Relaxed structures from a DFT study of the reaction SiH2Cl2(g) → SiHCl2* + H* (dissociative adsorption) at the two atoms of one dimer (bare Ge and bare Ge) on clean Ge0.875Sn0.125(001)-2×1, strained to the lattice of Ge (−1.9%)

They can include metastable forms and reference structures, such as a clean host or a free molecule. Learned potentials proposed many of the starting structures, and made any amorphous part.

A slab (Cl2Ge99H34SiSn13), relaxed in r2SCAN+rVV10 with the first 64 atoms held:
149
Lattice="16.001 0 0 0 16.001 0 0 0 27.5" pbc="T T F"
H 14.001 0.708 6
H 14.001 3.292 6
H 14.001 4.708 6
H 14.001 7.292 6
H 2 0.843 6.119
H 6 0.843 6.119
H 10.001 0.843 6.119
H 2 3.157 6.119
H 6 3.157 6.119
H 10.001 3.157 6.119
H 2 4.844 6.119
H 6 4.844 6.119
H 10.001 4.844 6.119
H 2 7.157 6.119
H 6 7.157 6.119
H 10.001 7.157 6.119
H 2 8.844 6.119
H 6 8.844 6.119
H 10.001 8.844 6.119
H 14.001 8.844 6.119
H 2 11.157 6.119
H 6 11.157 6.119
H 10.001 11.157 6.119
H 14.001 11.157 6.119
H 2 12.844 6.119
H 6 12.844 6.119
H 10.001 12.844 6.119
H 14.001 12.844 6.119
H 2 15.158 6.119
H 6 15.158 6.119
H 10.001 15.158 6.119
H 14.001 15.158 6.119
Ge 2 2 7.136
Ge 6 2 7.136
Ge 10.001 2 7.136
Sn 14.001 2 7.136
Ge 2 6 7.136
Ge 6 6 7.136
Ge 10.001 6 7.136
Sn 14.001 6 7.136
Ge 2 10.001 7.136
Ge 6 10.001 7.136
Ge 10.001 10.001 7.136
Ge 14.001 10.001 7.136
Ge 2 14.001 7.136
Ge 6 14.001 7.136
Ge 10.001 14.001 7.136
Ge 14.001 14.001 7.136
Ge 0 2 8.596
Sn 4 2 8.596
Ge 8.001 2 8.596
Ge 12.001 2 8.596
Sn 0 6 8.596
Ge 4 6 8.596
Ge 8.001 6 8.596
Ge 12.001 6 8.596
Ge 0 10.001 8.596
Ge 4 10.001 8.596
Ge 8.001 10.001 8.596
Ge 12.001 10.001 8.596
Ge 0 14.001 8.596
Ge 4 14.001 8.596
Ge 8.001 14.001 8.596
Ge 12.001 14.001 8.596
Ge 8.014 0.005 10.027
Ge 12.045 0.003 10.033
Ge 15.94 0 10.004
Ge 7.836 4.006 9.993
Ge 12.036 3.986 10.003
Ge 4.043 7.996 10.016
Ge 12.015 8.004 9.992
Ge 4.017 12.008 9.997
Ge 7.981 12.003 10.004
Ge 12.048 11.997 10.006
Ge 15.971 12.001 10.019
Ge 15.954 3.899 10.123
Ge 3.952 4.1 10.114
Ge 0.119 8.108 10.078
Sn 8.006 7.99 10.206
Sn 4.086 15.905 10.286
Ge 10.028 11.974 11.341
Ge 1.993 12.026 11.385
Ge 10.03 15.95 11.378
Ge 1.842 0 11.494
Ge 13.949 3.863 11.532
Ge 1.939 4.015 11.478
Sn 9.927 3.978 11.508
Ge 2.095 8.047 11.451
Ge 14 12.042 11.527
Ge 5.998 12.086 11.482
Ge 14.008 15.996 11.54
Ge 5.918 4.029 11.57
Ge 10.188 8.02 11.571
Sn 14.052 8.093 11.603
Ge 5.877 7.93 11.651
Ge 6.222 15.992 11.735
Ge 10.013 13.942 12.731
Ge 2.042 10.059 12.847
Ge 1.938 14.004 12.84
Ge 1.922 1.997 12.859
Ge 1.961 6.034 12.861
Ge 10.146 10.077 12.853
Ge 9.99 1.805 12.95
Ge 5.918 2.049 13.044
Ge 10.077 6.084 13.033
Ge 14 14.009 12.981
Ge 13.957 1.945 13.059
Ge 5.881 5.967 13.115
Ge 14.03 10.178 13.142
Ge 6.067 13.961 13.103
Sn 13.982 5.864 13.219
Sn 6.017 10.056 13.161
Ge 11.924 14.13 14.306
Ge 3.865 1.883 14.384
Ge 0.016 2.122 14.443
Ge 0.124 10.169 14.426
Ge 8.182 13.828 14.387
Ge 0.015 13.852 14.415
Ge 3.909 14.068 14.365
Ge 11.918 1.829 14.474
Ge 3.844 6.134 14.471
Ge 12.015 9.934 14.512
Ge 8.297 10.22 14.466
Ge 0.176 5.827 14.592
Ge 3.838 9.883 14.595
Sn 7.95 2.17 14.72
Sn 8.013 5.936 14.698
Ge 11.882 6.117 14.727
Ge 2.986 3.985 15.224
Ge 11.072 12.045 15.245
Ge 0.968 8.016 15.275
Ge 2.928 12.014 15.257
Ge 9.061 15.912 15.301
Ge 0.852 15.979 15.256
Ge 10.993 3.95 15.377
Ge 9.122 8.176 15.478
Ge 0.661 3.921 16.133
Ge 3.316 7.977 16.119
Ge 0.552 12.023 16.081
Ge 8.716 12.065 16.096
Ge 11.485 15.898 16.058
Ge 11.543 8.124 16.227
Sn 3.414 15.967 16.262
Ge 8.737 4.029 16.438
H 6.14 9.407 16.909
H 8.418 8.641 17.429
Si 6.996 8.758 17.916
Cl 6.354 6.86 18.273
Cl 7.03 9.84 19.632

A slab (Cl2Ge99H34SiSn13), relaxed in r2SCAN+rVV10 with the first 64 atoms held:
149
Lattice="16.001 0 0 0 16.001 0 0 0 27.5" pbc="T T F"
H 14.001 0.708 6
H 14.001 3.292 6
H 14.001 4.708 6
H 14.001 7.292 6
H 2 0.843 6.119
H 6 0.843 6.119
H 10.001 0.843 6.119
H 2 3.157 6.119
H 6 3.157 6.119
H 10.001 3.157 6.119
H 2 4.844 6.119
H 6 4.844 6.119
H 10.001 4.844 6.119
H 2 7.157 6.119
H 6 7.157 6.119
H 10.001 7.157 6.119
H 2 8.844 6.119
H 6 8.844 6.119
H 10.001 8.844 6.119
H 14.001 8.844 6.119
H 2 11.157 6.119
H 6 11.157 6.119
H 10.001 11.157 6.119
H 14.001 11.157 6.119
H 2 12.844 6.119
H 6 12.844 6.119
H 10.001 12.844 6.119
H 14.001 12.844 6.119
H 2 15.158 6.119
H 6 15.158 6.119
H 10.001 15.158 6.119
H 14.001 15.158 6.119
Ge 2 2 7.136
Ge 6 2 7.136
Ge 10.001 2 7.136
Sn 14.001 2 7.136
Ge 2 6 7.136
Ge 6 6 7.136
Ge 10.001 6 7.136
Sn 14.001 6 7.136
Ge 2 10.001 7.136
Ge 6 10.001 7.136
Ge 10.001 10.001 7.136
Ge 14.001 10.001 7.136
Ge 2 14.001 7.136
Ge 6 14.001 7.136
Ge 10.001 14.001 7.136
Ge 14.001 14.001 7.136
Ge 0 2 8.596
Sn 4 2 8.596
Ge 8.001 2 8.596
Ge 12.001 2 8.596
Sn 0 6 8.596
Ge 4 6 8.596
Ge 8.001 6 8.596
Ge 12.001 6 8.596
Ge 0 10.001 8.596
Ge 4 10.001 8.596
Ge 8.001 10.001 8.596
Ge 12.001 10.001 8.596
Ge 0 14.001 8.596
Ge 4 14.001 8.596
Ge 8.001 14.001 8.596
Ge 12.001 14.001 8.596
Ge 8.015 0.005 10.027
Ge 12.046 0.003 10.032
Ge 15.941 0 10.004
Ge 7.836 4.007 9.993
Ge 12.037 3.986 10.002
Ge 4.044 7.997 10.015
Ge 12.014 8.004 9.992
Ge 4.017 12.008 9.997
Ge 7.982 12.003 10.004
Ge 12.048 11.996 10.005
Ge 15.971 12.001 10.02
Ge 15.954 3.899 10.123
Ge 3.952 4.1 10.114
Ge 0.117 8.108 10.078
Sn 8.006 7.99 10.205
Sn 4.087 15.905 10.285
Ge 10.029 11.973 11.342
Ge 2.095 8.047 11.448
Ge 1.993 12.029 11.385
Ge 10.031 15.95 11.377
Ge 1.843 0 11.494
Ge 13.948 3.863 11.532
Ge 1.94 4.015 11.479
Sn 9.928 3.975 11.507
Ge 13.999 12.041 11.527
Ge 5.998 12.087 11.482
Ge 14.008 15.996 11.54
Ge 5.918 4.029 11.571
Ge 10.188 8.02 11.571
Sn 14.051 8.093 11.605
Ge 5.877 7.932 11.65
Ge 6.222 15.993 11.735
Ge 10.015 13.943 12.73
Ge 2.044 10.06 12.843
Ge 1.94 14.005 12.843
Ge 9.99 1.803 12.949
Ge 1.923 1.997 12.86
Ge 1.966 6.035 12.861
Ge 10.146 10.076 12.854
Ge 5.92 2.049 13.044
Ge 10.082 6.082 13.03
Ge 14.001 14.009 12.98
Ge 13.959 1.944 13.059
Ge 5.882 5.969 13.114
Ge 14.028 10.178 13.144
Ge 6.067 13.963 13.103
Sn 13.981 5.863 13.22
Sn 6.016 10.058 13.162
Ge 11.925 14.129 14.306
Ge 3.867 1.883 14.384
Ge 0.018 2.121 14.443
Ge 0.126 10.172 14.42
Ge 8.183 13.827 14.384
Ge 0.014 13.851 14.415
Ge 3.911 14.07 14.368
Ge 11.919 1.827 14.472
Ge 3.847 6.137 14.474
Ge 12.012 9.934 14.515
Ge 8.298 10.221 14.468
Ge 0.176 5.824 14.59
Ge 3.834 9.886 14.594
Sn 7.952 2.169 14.719
Sn 8.017 5.932 14.692
Ge 11.882 6.115 14.729
Ge 2.991 3.986 15.224
Ge 11.07 12.046 15.245
Ge 0.962 8.015 15.267
Ge 2.928 12.018 15.261
Ge 9.062 15.91 15.299
Ge 0.852 15.977 15.258
Ge 10.994 3.946 15.376
Ge 9.129 8.174 15.476
Ge 0.666 3.92 16.133
Ge 3.305 7.98 16.119
Ge 0.549 12.022 16.081
Ge 8.715 12.069 16.098
Ge 11.486 15.897 16.057
Ge 11.542 8.12 16.231
Sn 3.414 15.969 16.264
Ge 8.739 4.028 16.436
H 6.1 8.883 16.457
H 8.315 8.578 17.464
Si 6.826 8.551 17.692
Cl 6.361 6.667 18.304
Cl 6.391 9.912 19.135

A slab (Cl2Ge99H34SiSn13), relaxed in r2SCAN+rVV10 with the first 64 atoms held:
149
Lattice="16.001 0 0 0 16.001 0 0 0 27.5" pbc="T T F"
H 14.001 0.708 6
H 14.001 3.292 6
H 14.001 4.708 6
H 14.001 7.292 6
H 2 0.843 6.119
H 6 0.843 6.119
H 10.001 0.843 6.119
H 2 3.157 6.119
H 6 3.157 6.119
H 10.001 3.157 6.119
H 2 4.844 6.119
H 6 4.844 6.119
H 10.001 4.844 6.119
H 2 7.157 6.119
H 6 7.157 6.119
H 10.001 7.157 6.119
H 2 8.844 6.119
H 6 8.844 6.119
H 10.001 8.844 6.119
H 14.001 8.844 6.119
H 2 11.157 6.119
H 6 11.157 6.119
H 10.001 11.157 6.119
H 14.001 11.157 6.119
H 2 12.844 6.119
H 6 12.844 6.119
H 10.001 12.844 6.119
H 14.001 12.844 6.119
H 2 15.158 6.119
H 6 15.158 6.119
H 10.001 15.158 6.119
H 14.001 15.158 6.119
Ge 2 2 7.136
Ge 6 2 7.136
Ge 10.001 2 7.136
Sn 14.001 2 7.136
Ge 2 6 7.136
Ge 6 6 7.136
Ge 10.001 6 7.136
Sn 14.001 6 7.136
Ge 2 10.001 7.136
Ge 6 10.001 7.136
Ge 10.001 10.001 7.136
Ge 14.001 10.001 7.136
Ge 2 14.001 7.136
Ge 6 14.001 7.136
Ge 10.001 14.001 7.136
Ge 14.001 14.001 7.136
Ge 0 2 8.596
Sn 4 2 8.596
Ge 8.001 2 8.596
Ge 12.001 2 8.596
Sn 0 6 8.596
Ge 4 6 8.596
Ge 8.001 6 8.596
Ge 12.001 6 8.596
Ge 0 10.001 8.596
Ge 4 10.001 8.596
Ge 8.001 10.001 8.596
Ge 12.001 10.001 8.596
Ge 0 14.001 8.596
Ge 4 14.001 8.596
Ge 8.001 14.001 8.596
Ge 12.001 14.001 8.596
Ge 8.015 0.004 10.027
Ge 12.047 0.003 10.032
Ge 15.941 0 10.003
Ge 7.836 4.006 9.992
Ge 12.039 3.986 10.002
Ge 4.044 7.997 10.016
Ge 12.012 8.005 9.994
Ge 4.016 12.008 9.997
Ge 7.981 12.003 10.004
Ge 12.047 11.995 10.007
Ge 15.97 12 10.02
Ge 15.954 3.9 10.123
Ge 3.952 4.1 10.113
Ge 0.118 8.108 10.079
Sn 8.007 7.99 10.206
Sn 4.087 15.905 10.285
Ge 10.027 11.969 11.343
Ge 1.992 12.027 11.386
Ge 10.032 15.948 11.376
Ge 1.843 0 11.493
Ge 13.95 3.865 11.534
Ge 1.94 4.014 11.478
Sn 9.929 3.971 11.504
Ge 2.095 8.047 11.45
Ge 13.999 12.04 11.529
Ge 5.997 12.089 11.48
Ge 14.009 15.997 11.538
Ge 5.918 4.03 11.567
Ge 10.187 8.018 11.577
Sn 14.051 8.093 11.604
Ge 5.878 7.932 11.651
Ge 6.222 15.993 11.734
Ge 10.018 13.941 12.728
Ge 2.043 10.06 12.848
Ge 1.94 14.004 12.841
Ge 9.989 1.8 12.949
Ge 1.922 1.996 12.859
Ge 1.963 6.033 12.859
Ge 10.135 10.075 12.863
Ge 5.916 2.05 13.041
Ge 10.083 6.073 13.03
Ge 14.003 14.01 12.979
Ge 13.959 1.945 13.058
Ge 5.881 5.966 13.111
Ge 14.028 10.175 13.146
Ge 6.068 13.963 13.103
Sn 13.984 5.867 13.223
Sn 6.012 10.061 13.16
Ge 11.929 14.135 14.304
Ge 3.865 1.884 14.382
Ge 0.017 2.124 14.444
Ge 0.126 10.168 14.427
Ge 8.187 13.837 14.381
Ge 0.015 13.853 14.414
Ge 3.91 14.069 14.366
Ge 11.919 1.831 14.47
Ge 3.847 6.136 14.468
Ge 12.01 9.94 14.516
Ge 8.28 10.245 14.482
Ge 0.181 5.832 14.593
Ge 3.839 9.887 14.598
Sn 7.946 2.175 14.717
Sn 8.016 5.937 14.686
Ge 11.883 6.121 14.73
Ge 2.989 3.987 15.222
Ge 11.074 12.054 15.245
Ge 0.983 8.018 15.277
Ge 2.926 12.017 15.26
Ge 9.063 15.921 15.295
Ge 0.853 15.98 15.256
Ge 10.997 3.952 15.375
Ge 9.105 8.19 15.456
Ge 0.664 3.923 16.132
Ge 3.334 7.978 16.122
Ge 0.549 12.025 16.081
Ge 8.722 12.088 16.107
Ge 11.486 15.903 16.056
Ge 11.52 8.129 16.221
Sn 3.415 15.969 16.262
Ge 8.739 4.029 16.434
H 8.241 8.63 17.32
Cl 6.284 6.849 18.396
H 9.171 6.689 18.508
Si 8.118 7.715 18.511
Cl 8.28 8.892 20.156
